Relaxed point defects in Sr2Cu2MgO2S2 (I4/mmm)

Each is one defect in a periodic cell, named by the atoms that it adds and removes. Nearby atoms may have rearranged, and its site needn't be the most stable one. Unless it was free, the lattice is the bulk crystal's, which may come from another functional.

Mg in place of one O atom (Cu18Mg10O17S18Sr18, charge +2), loosely relaxed in r2SCAN:
81
Lattice="12.0003 0 0 0 12.0003 0 6.0001 6.0001 8.7922" pbc="T T T"
O 8.135 2.001 0.011
O 1.974 3.922 0.005
O 10.032 3.94 0.033
Mg 0.01 4.029 0.007
Mg 4.019 3.983 0.016
O 6.041 3.977 0.012
Mg 8.026 3.999 0.036
O 0.011 5.992 -0.001
O 4.001 5.985 0.008
O 8.037 5.985 0.012
Mg 4.011 8.001 0.005
O 6.011 8.001 0.007
Mg 8.024 8.001 0.013
O 10.02 8.001 0.001
O 8.037 10.017 0.002
Sr 6.028 1.993 1.612
Sr 2.008 6 1.614
Sr 6.017 6 1.622
Sr 10.019 6.013 1.621
Sr 2.006 10.017 1.593
Sr 6.019 10.017 1.603
Sr 10.016 10.011 1.605
Sr 2.05 1.989 1.651
Sr 9.974 2.021 2.601
S 4.017 3.916 2.955
S 8.094 8.008 2.963
S 11.951 8.008 2.961
S 4.016 12.069 2.964
S 7.996 4.03 3.103
S 12.046 4.025 3.119
S 8.001 11.974 3.095
S 12.036 11.985 3.092
S 4.012 7.999 3.168
Cu 13.797 8.041 4.235
Cu 4.017 5.718 4.288
Cu 6.295 8.023 4.309
Cu 4.022 10.237 4.268
Cu 5.985 3.931 4.388
Cu 14.069 3.937 4.402
Cu 8.084 6.044 4.388
Cu 11.993 6.074 4.392
Cu 10.035 8.013 4.387
Cu 8.074 9.982 4.39
Cu 11.988 9.974 4.391
Cu 5.978 12.024 4.392
Cu 14.058 12.029 4.401
Cu 4.02 13.99 4.403
Cu 10.072 4.256 4.528
Cu 10.077 11.791 4.545
Cu 7.766 13.957 4.529
Cu 12.253 13.978 4.515
S 10.006 14.006 5.624
S 6.035 5.977 5.656
S 13.988 5.968 5.686
S 6.026 10.019 5.69
S 13.997 10.024 5.695
S 10.018 6.079 5.827
S 10.019 9.942 5.82
S 5.941 13.995 5.827
S 14.082 13.992 5.829
Sr 15.977 7.978 6.192
Sr 8.072 8.012 7.133
Sr 12.038 8.007 7.18
Sr 8.015 11.987 7.188
Sr 12.032 11.985 7.206
Sr 16.016 11.994 7.187
Sr 8.015 16 7.169
Sr 12.029 16.001 7.187
Sr 16.016 15.985 7.173
O 16.031 6.062 8.735
Mg 10.018 6.018 8.777
O 12.04 6.024 8.782
Mg 14.026 6.002 8.775
O 7.973 6.08 8.78
O 10.031 8 8.784
Mg 16.096 8.002 8.791
Mg 6.013 14.001 8.789
O 8.017 14.001 8.787
O 6.01 16.011 8.78
O 10 16.016 8.785
Mg 6.009 17.974 8.76

Mg in place of one O atom (Cu18Mg10O17S18Sr18, charge +4), loosely relaxed in r2SCAN:
81
Lattice="12.0003 0 0 0 12.0003 0 6.0001 6.0001 8.7922" pbc="T T T"
O 6.058 3.929 0.017
Mg 8.077 3.943 0.008
O 8.038 5.945 0.032
O 6.003 7.97 0.008
O 9.976 7.964 0.037
O 2 8.076 0.038
Mg 4.072 3.957 0.078
O 10.263 4.013 0.137
O 3.887 5.916 0.057
Mg 11.989 8.062 0.111
O 12.084 6.15 0.236
Mg 12.016 4.476 1
Sr 2.02 1.882 1.644
Sr 5.99 1.958 1.621
Sr 6.025 5.965 1.631
Sr 5.943 9.956 1.619
Sr 2.014 10.069 1.559
Sr 9.946 1.988 1.667
Sr 9.961 9.901 1.708
Sr 9.817 6.144 1.751
Sr 2.146 6.269 1.817
S 3.987 3.907 2.937
S 7.984 3.922 2.999
S 8.001 11.95 2.967
S 3.997 11.98 2.992
S 11.966 11.972 2.979
S 7.984 7.992 3.098
S 11.974 8.037 3.058
S 3.991 7.972 3.223
S 11.988 3.935 3.278
Cu 13.889 8.437 4.2
Cu 6.007 12.007 4.347
Cu 14.111 3.842 4.386
Cu 6.03 3.876 4.367
Cu 9.877 3.904 4.405
Cu 4.059 5.735 4.361
Cu 7.964 5.877 4.401
Cu 12.018 6.116 4.422
Cu 6.067 7.811 4.404
Cu 10.035 8.042 4.408
Cu 8.005 10.047 4.384
Cu 3.909 10.128 4.356
Cu 11.91 10.113 4.388
Cu 9.947 11.972 4.437
Cu 13.982 11.966 4.42
Cu 3.994 13.918 4.363
Cu 7.998 13.879 4.4
Cu 11.981 13.776 4.459
S 5.938 9.919 5.627
S 5.99 5.836 5.744
S 13.95 5.785 5.733
S 9.999 5.949 5.686
S 5.993 13.915 5.723
S 9.965 10 5.789
S 13.957 10.061 5.836
S 9.975 13.93 5.778
S 13.997 13.911 5.771
Sr 15.643 7.794 6.668
Sr 8.234 7.872 6.995
Sr 11.97 8.002 7.138
Sr 15.983 15.762 7.057
Sr 8.067 15.875 7.086
Sr 11.961 15.941 7.097
Sr 12.008 11.942 7.199
Sr 7.898 11.938 7.281
Sr 16.051 11.995 7.262
Mg 5.727 9.16 7.885
Mg 6.15 5.853 8.477
O 17.216 7.443 8.47
O 8.019 6.021 8.695
Mg 9.997 5.971 8.74
Mg 13.807 5.96 8.723
O 14.16 7.881 8.687
O 7.428 9.621 8.742
Mg 9.998 13.977 8.716
O 11.933 6 8.753
O 9.955 8.01 8.761
Mg 13.987 13.985 8.756
O 10.004 15.977 8.756
O 17.814 16.031 8.779
O 14.151 16.067 8.778

Mg in place of one O atom (Cu18Mg10O17S18Sr18, charge +3, atomic moments summing to 0.4 μB), loosely relaxed in r2SCAN:
81
Lattice="12.0003 0 0 0 12.0003 0 6.0001 6.0001 8.7922" pbc="T T T"
O 8.076 2.001 0.011
O 1.946 3.876 0.009
Mg 4.019 3.985 0.022
O 6.036 3.987 0.016
Mg 8.012 4.008 0.043
Mg 0.024 4.11 0.033
O 0.01 6.018 0.002
O 3.987 5.981 0.008
O 8.063 5.976 0.012
Mg 4.015 8.001 0.004
O 6.016 8 0.005
Mg 8.027 8 0.009
O 10.02 8 -0.001
O 8.063 10.025 0
O 10.075 3.883 0.052
Sr 6.015 1.994 1.617
Sr 2.024 6.02 1.628
Sr 6.015 5.999 1.623
Sr 10.013 6.037 1.636
Sr 2.018 10.001 1.599
Sr 6.017 10.015 1.6
Sr 10.015 9.989 1.617
Sr 2.103 1.992 1.682
Sr 9.965 2.025 2.614
S 4.029 3.922 2.97
S 8.09 8.01 2.974
S 11.946 8.009 2.962
S 4.028 12.058 2.974
S 7.997 4.033 3.117
S 12.05 4.01 3.069
S 8.001 11.971 3.097
S 12.039 11.999 3.05
S 4.016 7.998 3.186
Cu 13.784 8.048 4.237
Cu 4.031 5.713 4.303
Cu 6.286 8.029 4.305
Cu 4.027 10.234 4.275
Cu 5.989 3.941 4.397
Cu 14.05 3.944 4.394
Cu 8.069 6.047 4.393
Cu 11.997 6.066 4.388
Cu 10.037 8.018 4.385
Cu 8.066 9.985 4.392
Cu 11.994 9.986 4.386
Cu 5.984 12.01 4.399
Cu 14.047 12.022 4.398
Cu 4.023 13.985 4.406
Cu 10.08 4.268 4.506
Cu 10.077 11.783 4.527
Cu 7.754 13.954 4.522
Cu 12.242 13.969 4.518
S 10.011 14.005 5.608
S 6.043 5.994 5.708
S 13.989 5.965 5.676
S 6.035 10.003 5.731
S 13.996 10.029 5.693
S 10.029 6.076 5.817
S 10.03 9.948 5.813
S 5.939 13.993 5.826
S 14.078 13.991 5.813
Sr 15.967 7.977 6.168
Sr 8.117 8.01 7.109
Sr 12.029 8.006 7.176
Sr 8.026 12.001 7.181
Sr 12.032 11.983 7.206
Sr 16.013 12.014 7.176
Sr 8.03 15.981 7.153
Sr 12.03 16.004 7.183
Sr 16.009 15.963 7.157
O 16.075 6.12 8.736
Mg 6.024 17.891 8.741
Mg 10.018 6.017 8.773
O 12.036 6.013 8.782
Mg 14.013 5.993 8.77
O 7.945 6.126 8.781
O 10.035 8.001 8.787
Mg 15.97 8.002 8.787
Mg 6.017 14.001 8.787
O 8.023 14.001 8.786
O 6.009 15.984 8.777
O 9.987 16.021 8.781

Mg in place of one S atom (Cu18Mg10O18S17Sr18, charge +2), loosely relaxed in r2SCAN:
81
Lattice="12.0003 0 0 0 12.0003 0 6.0001 6.0001 8.7922" pbc="T T T"
O 12.001 1.991 0.044
Mg 12.001 3.994 0.016
O 12.004 5.998 0.023
Mg 12.001 8.002 0.013
O 12.001 10.002 0.039
O 1.997 12 0.037
Mg 3.998 12 0.015
O 6.001 11.999 0.015
Mg 8.006 11.999 0.022
O 10.009 11.999 0.041
Sr 2.051 2.047 1.59
Sr 5.999 2.029 1.6
Sr 9.944 2.047 1.586
Sr 2.026 6.005 1.605
Sr 5.999 6.004 1.592
Sr 9.965 6.002 1.594
Sr 2.052 9.948 1.587
Sr 5.998 9.976 1.603
Sr 9.947 9.951 1.588
S 4.012 4.007 3.03
S 8 4.004 3.037
S 12.001 4.027 2.97
S 4.012 7.99 3.034
S 7.999 7.989 3.035
S 12.004 7.96 2.986
S 4.039 11.993 2.988
S 7.972 11.998 2.973
Mg 11.988 12.011 3.596
Cu 6.002 4.034 4.388
Cu 9.956 4.095 4.392
Cu 14.055 4.078 4.396
Cu 4.028 5.998 4.395
Cu 7.967 5.999 4.39
Cu 11.995 5.985 4.361
Cu 9.954 7.915 4.394
Cu 14.06 7.922 4.402
Cu 6.004 7.97 4.391
Cu 4.079 9.943 4.4
Cu 7.92 9.947 4.396
Cu 6.014 12.003 4.361
Cu 4.083 14.05 4.394
Cu 7.906 14.047 4.394
Cu 12.007 9.618 4.508
Cu 9.598 12.005 4.517
Cu 14.382 11.996 4.508
Cu 11.996 14.401 4.515
S 6.001 10.005 5.745
S 10.026 10.027 5.654
S 13.98 10.025 5.663
S 10.028 13.975 5.658
S 13.971 13.972 5.659
S 5.998 5.999 5.774
S 10.006 6.003 5.755
S 13.991 5.998 5.751
S 5.997 13.995 5.753
Sr 8 7.992 7.169
Sr 12.002 7.961 7.203
Sr 16.009 7.991 7.172
Sr 7.964 11.995 7.208
Sr 12.001 11.993 7.173
Sr 16.048 11.995 7.21
Sr 7.997 16.003 7.167
Sr 12.002 16.032 7.207
Sr 16.011 16 7.17
Mg 6.001 5.998 8.75
O 13.998 11.997 8.75
O 10.001 8.006 8.764
O 14.003 8.005 8.756
O 8.008 9.997 8.766
Mg 10.01 10.008 8.757
O 12.002 10 8.754
Mg 13.993 10.006 8.757
O 15.994 9.993 8.76
O 10.003 11.998 8.756
O 8.007 13.998 8.768
Mg 10.011 13.99 8.755
O 12.002 13.996 8.753
Mg 13.992 13.989 8.759
O 15.995 14.001 8.765
O 10.003 15.994 8.767
O 14.002 15.992 8.761

Mg in place of one S atom (Cu18Mg10O18S17Sr18, charge -2, atomic moments summing to 0.8 μB), relaxed in r2SCAN:
81
Lattice="12.0003 0 0 0 12.0003 0 6.0001 6.0001 8.7922" pbc="T T T"
Mg 7.994 0.001 0.001
O 4.02 1.991 0.019
O 7.993 1.995 0.021
O 1.992 4.021 0.015
O 10.005 4.007 0.02
Mg 11.999 4.006 0.001
Mg 0.002 7.994 0.004
O 1.996 7.988 0.029
O 10.009 7.979 0.018
O 4.012 10.004 0.029
O 7.979 10.008 0.016
Mg 4.006 11.998 0.005
Mg 12.002 11.999 0.085
Sr 6.001 5.998 1.485
Sr 6.008 2.028 1.6
Sr 9.976 2.025 1.636
Sr 2.043 2.059 1.573
Sr 2.016 6.012 1.606
Sr 9.972 5.991 1.6
Sr 2.02 9.98 1.647
Sr 5.988 9.984 1.607
Sr 9.942 9.957 1.572
S 4.034 4.03 3.031
S 12.013 4.093 3.032
S 3.997 8.002 3.048
S 7.97 7.966 3.032
S 7.909 11.988 3.033
S 8.017 3.983 3.06
S 11.998 7.909 3.053
S 4.092 12.002 3.054
Mg 12.011 11.991 3.207
Cu 11.532 9.829 4.237
Cu 9.834 11.629 4.241
Cu 14.173 12.472 4.238
Cu 12.371 14.167 4.242
Cu 10.101 3.882 4.432
Cu 6.045 4.007 4.376
Cu 14.09 4.084 4.432
Cu 3.989 6.037 4.378
Cu 7.99 5.957 4.376
Cu 11.982 5.987 4.401
Cu 9.895 7.892 4.429
Cu 5.965 8.007 4.377
Cu 13.938 8.101 4.43
Cu 7.917 9.911 4.433
Cu 3.898 10.062 4.43
Cu 6.014 12.015 4.401
Cu 8.12 13.903 4.431
Cu 4.108 14.108 4.43
S 5.995 6.003 5.731
S 9.986 5.965 5.772
S 14.005 6.031 5.768
S 5.968 9.993 5.768
S 6.037 14.013 5.771
S 14.068 9.931 5.883
S 9.939 14.063 5.886
S 9.824 9.835 5.953
S 14.165 14.178 5.954
Sr 12.004 11.997 6.947
Sr 7.95 7.939 7.192
Sr 12.001 7.976 7.154
Sr 16.014 7.986 7.181
Sr 7.991 11.995 7.165
Sr 16.024 12 7.153
Sr 7.996 16.004 7.197
Sr 12.006 16.01 7.165
Sr 16.06 16.05 7.193
Mg 9.997 9.995 8.682
O 12.001 9.998 8.723
Mg 14.004 9.996 8.668
O 9.998 11.998 8.737
O 14.002 11.999 8.723
Mg 10 14.001 8.688
O 12.002 14.002 8.738
Mg 14.005 14.004 8.683
O 8.015 5.995 8.765
O 12 6 8.771
O 15.987 6.008 8.761
O 5.993 8.013 8.76
O 6 12 8.77
O 6.005 15.985 8.765

Mg in place of one S atom (Cu18Mg10O18S17Sr18, charge -4), relaxed in r2SCAN:
81
Lattice="12.0003 0 0 0 12.0003 0 6.0001 6.0001 8.7922" pbc="T T T"
O 1.997 4.008 0.042
Mg 12.018 7.982 0.042
O 7.992 10.002 0.036
Mg 4.019 11.985 0.049
O 4.033 1.964 0.103
O 2.002 7.977 0.099
O 10.037 7.967 0.096
O 4.024 9.999 0.104
Mg 12.018 11.984 0.168
Sr 9.97 2.031 1.504
Sr 6.016 5.988 1.49
Sr 1.993 2.011 1.585
Sr 6.015 2.004 1.6
Sr 2.018 5.982 1.633
Sr 9.998 5.987 1.596
Sr 6.02 9.978 1.634
Sr 9.987 10.002 1.578
Sr 2.033 9.966 1.698
S 7.991 4.01 3.016
S 12.001 4.113 2.989
S 7.875 11.998 2.98
S 4.007 3.994 3.061
S 12.014 7.924 3.057
S 4.027 7.973 3.064
S 8.005 7.994 3.059
Mg 12.085 11.915 3.077
S 4.072 11.986 3.056
Cu 9.927 12.278 4.063
Cu 11.684 14.055 4.092
Cu 13.876 3.678 4.382
Cu 9.971 3.892 4.42
Cu 6.026 3.972 4.371
Cu 3.97 5.982 4.37
Cu 8.023 5.977 4.369
Cu 12.011 5.991 4.389
Cu 9.992 7.869 4.379
Cu 6.018 8.03 4.372
Cu 13.952 8.028 4.436
Cu 3.973 10.046 4.434
Cu 8.34 10.121 4.376
Cu 11.153 10.095 4.366
Cu 6.003 11.986 4.392
Cu 13.887 12.85 4.379
Cu 4.126 14 4.382
Cu 8.137 14.035 4.425
S 6.016 5.986 5.685
S 14.011 5.953 5.74
S 6.048 9.99 5.74
S 10.005 5.932 5.756
S 6.075 13.995 5.752
S 14.119 9.883 5.881
S 9.845 9.727 6.134
S 9.895 14.12 6.082
S 14.278 14.164 6.13
Sr 12.004 11.99 6.936
Sr 12.019 7.96 7.14
Sr 16.041 7.96 7.119
Sr 16.042 11.982 7.137
Sr 7.954 7.897 7.181
Sr 8.029 11.985 7.172
Sr 7.987 16.017 7.235
Sr 12.015 15.978 7.174
Sr 16.107 16.051 7.179
Mg 14.013 9.988 8.616
O 8.041 5.984 8.706
O 12.01 5.983 8.727
O 15.985 6.001 8.667
O 6 8.017 8.668
Mg 6.014 10.001 8.747
Mg 10.003 9.963 8.724
O 12.014 9.986 8.741
O 6.018 11.991 8.726
O 14.015 11.987 8.735
Mg 14.038 13.998 8.721
O 6.018 15.96 8.704
Mg 14 5.987 8.751
O 13.98 7.984 8.77
O 16.018 10.022 8.77
O 10.006 11.982 8.79
Mg 10.005 13.997 8.754
O 12.02 13.995 8.786

Mg in place of one S atom (Cu18Mg10O18S17Sr18, charge +1, atomic moments summing to 0.5 μB), relaxed in r2SCAN:
81
Lattice="12.0003 0 0 0 12.0003 0 6.0001 6.0001 8.7922" pbc="T T T"
O 12.002 1.992 0.044
Mg 12.004 3.996 0.013
O 12.003 5.996 0.012
Mg 11.999 7.998 0.021
O 11.991 10.002 0.041
O 1.998 12.009 0.04
Mg 4.002 12.001 0.021
O 6.004 11.997 0.01
Mg 8.004 11.996 0.012
O 10.007 11.998 0.045
Sr 2.036 2.042 1.605
Sr 6.005 2.021 1.603
Sr 9.944 2.056 1.597
Sr 2.02 6.006 1.602
Sr 5.993 6.005 1.578
Sr 9.979 5.995 1.604
Sr 2.078 9.923 1.594
Sr 5.994 9.98 1.601
Sr 9.958 9.964 1.606
S 4.012 4.001 3.018
S 7.982 4.017 3.037
S 11.993 4.033 3.023
S 12.015 7.933 2.995
S 4.03 7.971 3.043
S 8 7.988 3.018
S 4.066 11.986 2.994
S 7.966 12.008 3.023
Mg 12.041 11.961 3.455
Cu 5.979 4.035 4.391
Cu 14.013 3.986 4.399
Cu 9.92 4.145 4.409
Cu 4.018 5.963 4.391
Cu 7.964 6.02 4.391
Cu 11.99 5.99 4.37
Cu 14.089 7.869 4.412
Cu 6.038 7.981 4.39
Cu 9.989 8.009 4.404
Cu 4.132 9.913 4.413
Cu 8.015 9.989 4.399
Cu 6.009 12.008 4.37
Cu 9.786 12.336 4.41
Cu 3.99 14.013 4.405
Cu 7.853 14.077 4.41
Cu 11.663 14.215 4.409
Cu 12.201 9.666 4.463
Cu 14.335 11.8 4.465
S 10.102 10.108 5.573
S 13.891 13.898 5.573
S 14.002 5.95 5.757
S 5.996 6.004 5.78
S 9.991 6.058 5.762
S 14.085 9.917 5.793
S 6.051 9.998 5.757
S 5.941 14.009 5.762
S 9.868 14.132 5.866
Sr 12.002 11.999 7.137
Sr 8.013 8.004 7.18
Sr 12.007 7.966 7.194
Sr 16.025 7.975 7.181
Sr 7.979 11.997 7.178
Sr 16.034 11.993 7.194
Sr 7.967 16.033 7.199
Sr 12.004 16.021 7.178
Sr 15.996 15.988 7.18
Mg 13.997 10.003 8.729
Mg 10.001 13.999 8.714
Mg 6.002 5.998 8.757
O 10.004 8.009 8.774
O 14.002 7.999 8.769
O 8.012 9.999 8.771
Mg 10.014 10.01 8.775
O 12.003 10.001 8.754
O 16.001 9.998 8.77
O 10.002 11.999 8.751
O 13.999 11.997 8.754
O 7.997 13.989 8.781
O 12.001 13.998 8.752
Mg 13.99 13.986 8.775
O 15.991 13.996 8.775
O 10.011 16.004 8.78
O 14.001 15.989 8.771

Mg in place of one S atom (Cu18Mg10O18S17Sr18, charge -1, atomic moments summing to 0.4 μB), relaxed in r2SCAN:
81
Lattice="12.0003 0 0 0 12.0003 0 6.0001 6.0001 8.7922" pbc="T T T"
Mg 7.996 0.006 0.003
O 9.992 0.016 0.002
O 4.016 1.992 0.012
O 11.985 2.008 0.001
O 1.986 4.017 0.015
Mg 11.994 4.004 0.002
O 2 7.99 0.008
O 10.008 7.984 0.012
O 4.01 10 0.008
O 7.983 10.014 0.015
Mg 12.008 11.993 0.076
Sr 5.993 6.006 1.51
Sr 5.999 2.026 1.597
Sr 9.981 2.02 1.623
Sr 2.058 2.063 1.579
Sr 2.011 6.01 1.6
Sr 9.974 6.002 1.598
Sr 9.937 9.941 1.578
Sr 2.03 9.97 1.607
Sr 5.99 9.989 1.6
S 4.032 4.032 3.028
S 8.011 3.991 3.031
S 12.009 4.049 3.05
S 4.006 7.996 3.015
S 7.969 7.969 3.029
S 7.95 11.992 3.05
S 11.997 7.94 3.06
S 4.06 12.005 3.06
Mg 12.029 11.971 3.26
Cu 11.512 9.8 4.321
Cu 9.84 11.57 4.306
Cu 14.2 12.487 4.321
Cu 12.43 14.159 4.307
Cu 10.061 3.908 4.421
Cu 6.049 4.016 4.373
Cu 14.105 4.119 4.431
Cu 3.999 6.042 4.375
Cu 7.981 5.953 4.374
Cu 11.989 5.983 4.376
Cu 9.874 7.858 4.43
Cu 5.961 7.999 4.375
Cu 13.996 8.057 4.418
Cu 7.88 9.897 4.434
Cu 3.94 10.009 4.418
Cu 6.017 12.009 4.377
Cu 8.094 13.94 4.42
Cu 4.14 14.127 4.43
S 5.992 6.008 5.732
S 13.961 10.038 5.702
S 9.991 5.95 5.768
S 14.004 6.057 5.767
S 5.942 9.996 5.767
S 6.051 14.009 5.767
S 9.997 14.004 5.787
S 9.791 9.815 5.96
S 14.186 14.21 5.96
Sr 11.998 12.003 7.008
Sr 7.937 7.932 7.197
Sr 11.998 7.985 7.156
Sr 15.996 8.005 7.176
Sr 7.986 11.994 7.164
Sr 16.015 12.002 7.156
Sr 8.006 15.994 7.172
Sr 12.007 16.014 7.164
Sr 16.068 16.065 7.198
Mg 9.991 9.996 8.687
O 11.998 10.001 8.729
Mg 13.992 10.008 8.72
O 9.998 11.999 8.734
O 13.999 12.002 8.73
Mg 10.004 13.996 8.705
O 12.002 14.002 8.734
Mg 14.005 14.009 8.688
O 8.016 5.989 8.765
Mg 10.006 5.999 8.785
O 12.002 6.006 8.783
O 14 8.008 8.788
O 15.993 10.001 8.788
O 5.994 11.999 8.782
Mg 6.001 13.995 8.784
O 6.012 15.984 8.765

Mg in place of one S atom (Cu18Mg10O18S17Sr18, charge -3, atomic moments summing to 0.4 μB), relaxed in r2SCAN:
81
Lattice="12.0003 0 0 0 12.0003 0 6.0001 6.0001 8.7922" pbc="T T T"
O 7.996 1.985 0.002
O 1.994 4.017 0.027
O 10.016 4.005 0.001
Mg 0.011 7.985 -0.001
O 7.984 10.006 0.028
Mg 4.016 11.99 0.004
O 4.029 1.975 0.068
O 2.001 7.975 0.065
O 10.027 7.97 0.065
O 4.026 10 0.068
Mg 12.028 11.973 0.138
Sr 6.011 5.989 1.493
Sr 2.015 2.034 1.558
Sr 6.009 2.007 1.592
Sr 9.992 2.009 1.562
Sr 2.006 5.992 1.624
Sr 9.995 5.991 1.59
Sr 6.008 9.993 1.625
Sr 9.969 9.983 1.554
Sr 2.048 9.952 1.663
S 8.012 3.99 3.036
S 11.998 4.088 3.033
S 4.015 7.985 3.041
S 7.906 12.001 3.035
S 4.007 4.019 3.058
S 7.982 7.993 3.055
S 11.999 7.962 3.105
Mg 12.096 11.905 3.107
S 4.033 12.003 3.103
Cu 9.95 12.177 4.197
Cu 11.796 14.04 4.214
Cu 11.182 9.979 4.286
Cu 14.008 12.827 4.293
Cu 13.936 3.741 4.389
Cu 10.005 3.913 4.424
Cu 6.038 3.992 4.37
Cu 3.968 6.017 4.376
Cu 8.006 5.964 4.368
Cu 12.008 6 4.387
Cu 9.933 7.821 4.379
Cu 5.984 8.031 4.375
Cu 13.985 8.031 4.439
Cu 3.97 10.019 4.44
Cu 8.267 10.055 4.383
Cu 5.991 11.99 4.387
Cu 8.1 13.996 4.425
Cu 4.173 14.065 4.382
S 6.005 5.997 5.69
S 10.002 5.942 5.777
S 14.011 5.971 5.752
S 6.03 9.99 5.751
S 6.062 14 5.774
S 14.093 9.908 5.869
S 9.901 14.107 5.995
S 9.848 9.781 6.082
S 14.223 14.157 6.083
Sr 12.01 11.991 6.944
Sr 12.022 7.971 7.138
Sr 16.033 7.969 7.149
Sr 16.029 11.979 7.136
Sr 7.947 7.912 7.172
Sr 8.015 11.985 7.172
Sr 7.988 16.015 7.209
Sr 12.016 15.987 7.174
Sr 16.09 16.057 7.17
Mg 14.014 9.987 8.645
O 8.039 5.985 8.697
O 15.992 5.999 8.713
O 6.002 8.009 8.713
Mg 10.002 9.976 8.71
O 12.013 9.988 8.738
O 6.008 11.992 8.749
O 14.013 11.988 8.737
Mg 10.006 13.995 8.74
Mg 14.025 13.998 8.709
O 6.016 15.962 8.695
O 12.009 5.993 8.751
Mg 14.001 5.993 8.755
Mg 6.007 9.999 8.752
O 10.005 11.988 8.773
O 12.013 13.996 8.773

Mg in place of one Cu atom (Cu17Mg10O18S18Sr18, charge +1), relaxed in r2SCAN:
81
Lattice="12.0003 0 0 0 12.0003 0 6.0001 6.0001 8.7922" pbc="T T T"
Mg 4.003 8 0.001
Mg 7.997 8 -0.001
Sr 2.03 2.004 1.548
Sr 9.965 2.004 1.55
Sr 5.997 2.005 1.591
Sr 2.005 6.013 1.593
Sr 5.997 6.007 1.615
Sr 9.988 6.013 1.593
Sr 2.004 9.993 1.594
Sr 5.997 9.999 1.619
Sr 9.99 9.993 1.593
S 4.012 3.996 3.015
S 7.999 3.996 3.013
S 12.006 4.008 3.039
S 4.004 7.995 3.026
S 8.008 7.995 3.029
S 12.006 7.995 3.018
S 4.013 11.996 3.014
S 7.999 11.997 3.012
S 12.006 11.98 3.044
Cu 4.042 13.993 4.343
Cu 7.938 13.994 4.343
Cu 6.008 4.007 4.378
Cu 9.925 4.084 4.376
Cu 14.087 4.08 4.379
Cu 4.007 6.008 4.379
Cu 7.981 6.002 4.377
Cu 11.992 6.043 4.411
Cu 6.008 8.003 4.375
Cu 10.005 8.006 4.377
Cu 14.011 8.007 4.378
Cu 11.994 9.931 4.418
Cu 4.002 9.981 4.38
Cu 7.987 9.984 4.379
Cu 9.922 11.932 4.377
Cu 14.092 11.938 4.381
Cu 6.009 12.003 4.379
Mg 11.998 13.994 4.379
S 5.996 6.001 5.732
S 9.997 6.01 5.744
S 13.995 6.01 5.741
S 5.996 10.005 5.728
S 9.996 10 5.746
S 13.997 10.001 5.744
S 5.995 14.005 5.739
S 9.98 14.005 5.718
S 14.012 14.005 5.723
Sr 8.001 7.996 7.139
Sr 16.008 7.996 7.14
Sr 12.005 7.995 7.167
Sr 7.992 11.99 7.167
Sr 12.003 11.964 7.208
Sr 16.016 11.989 7.167
Sr 7.993 16.003 7.169
Sr 12.003 16.032 7.212
Sr 16.015 16.004 7.168
Mg 6 6.003 8.759
O 8 6 8.779
Mg 9.999 5.998 8.775
O 12 6 8.785
Mg 14.002 5.998 8.777
O 16.002 6 8.778
O 6 8 8.772
O 10 8 8.768
O 14 8 8.768
Mg 6.001 9.996 8.761
O 8 10 8.776
Mg 9.999 10.001 8.77
O 12 9.999 8.781
Mg 14.002 10.001 8.772
O 16.002 10 8.776
O 6 11.997 8.786
O 10 12.001 8.773
O 14.001 12.001 8.773
Mg 6 14 8.779
O 8.003 14 8.767
O 12 14 8.779
O 15.998 14 8.767
O 6 16.002 8.787
O 10.001 15.999 8.775
O 14.001 16 8.775
